CuAgTe4O10 (P-1)

CuAgTe4O10 was built from AgSe2O5 (C2/c; itself a constructed crystal) by replacing 50% of the Ag by Cu in an ordered pattern, then replacing Se by Te.

How was it computed?
The geometry is from rVV10 (our DFT code, 420 eV cutoff) under symmetry constraints. Values from the hybrid HSE06+D3(BJ) (our DFT code) follow a separate relaxation.

Computing times, on virtual CPUs of a shared AMD EPYC server
Method | k-points | One run
rVV10 (our DFT code) | 6×6×4 | 1.8 min on 2 CPUs
r2SCAN+D3(BJ) (our DFT code) | 6×6×4 | 1.8 min on 2 CPUs
HISS (our DFT code) | 3×3×2 | 1.9 min on 2 CPUs
HSE06+D3(BJ) (our DFT code) | 3×3×2 | 93 s on 2 CPUs
HSE06+D3(BJ) (VASP) | 3×3×2 | not given
PBEsol+DMFT (w2dynamics) | 8×6×4 | not given
One run is the wall time to compute the 16-atom cell from scratch, at fixed geometry with those k-points, plus any analysis of its bands, orbitals and charges, which differs between methods. Semilocal runs correct the energies, forces and stresses of HSE06+D3(BJ) (our DFT code) for a coarse k-mesh, and a single run's time leaves them out. DMFT's k-points and times are for primitive cells, which can have fewer atoms, and one run covers its bands and all the iterations of its loop.

Spin-orbit coupling is left out of the properties listed below, though the crystal holds Te. HSE06+D3(BJ) (our DFT code): In tests on layered crystals, this functional made a layer's own lattice about 1% too small, and put the layers about 3% too close. The HSE06+D3(BJ) k-mesh is coarse, which can put its gap about 0.1 eV off. The spins were started parallel, and another order may lie lower. The geometry comes from the rVV10 functional, which tends to make lattice constants too large, by up to about 3%.

Where are the atoms?
The crystal is triclinic (P-1). Its primitive cell in POSCAR format:
CuAgTe4O10
1.0
6.2083 -2.619 -0.0015
6.284 2.7807 -0.0523
-2.9385 -0.0978 7.1924
O Te Cu Ag
10 4 1 1
Direct
0.3857 0.6084 0.2597
0.6143 0.3916 0.7403
0.8936 0.3547 0.1399
0.1064 0.6453 0.8601
0.6031 0.1078 0.354
0.3969 0.8922 0.646
0.9112 0.3816 0.5245
0.0888 0.6184 0.4755
0.6445 0.0882 0.9913
0.3555 0.9118 0.0087
0.6928 0.6209 0.3418
0.3072 0.3791 0.6582
0.3683 0.3095 0.1567
0.6317 0.6905 0.8433
0 0 0
0 0 0.5

What is known of its stability?
At 0 K, rVV10 finds no imaginary vibration at the zone centre.

What does the calculation predict?
Property | Method and value
Band gap (eV) | rVV10 gives 0.02, HSE06+D3(BJ) gives 1.49
Formation energy (eV/atom) | rVV10 gives −0.938, HSE06+D3(BJ) gives −0.801
Volume per atom (Å³) | rVV10 gives 15.13, HSE06+D3(BJ) gives 14.17
Bulk modulus (GPa) | rVV10 gives 45

The hybrid HISS in our DFT code disagrees on the band gap, giving 2.12 eV. Dynamical mean-field theory (PBEsol+DMFT in w2dynamics; U = 9.4 eV and J = 0.98 eV on Cu d; a static U of 8 eV on O p and 2 eV on Te p) describes the paramagnet at 600 K. Such results depend on U and J, and some true Mott insulators stay metals. The paramagnet is a metal whose carriers scatter off the localised d electrons of Cu, so no mass enhancement is given. It has unscreened d moments of up to 0.8 μB.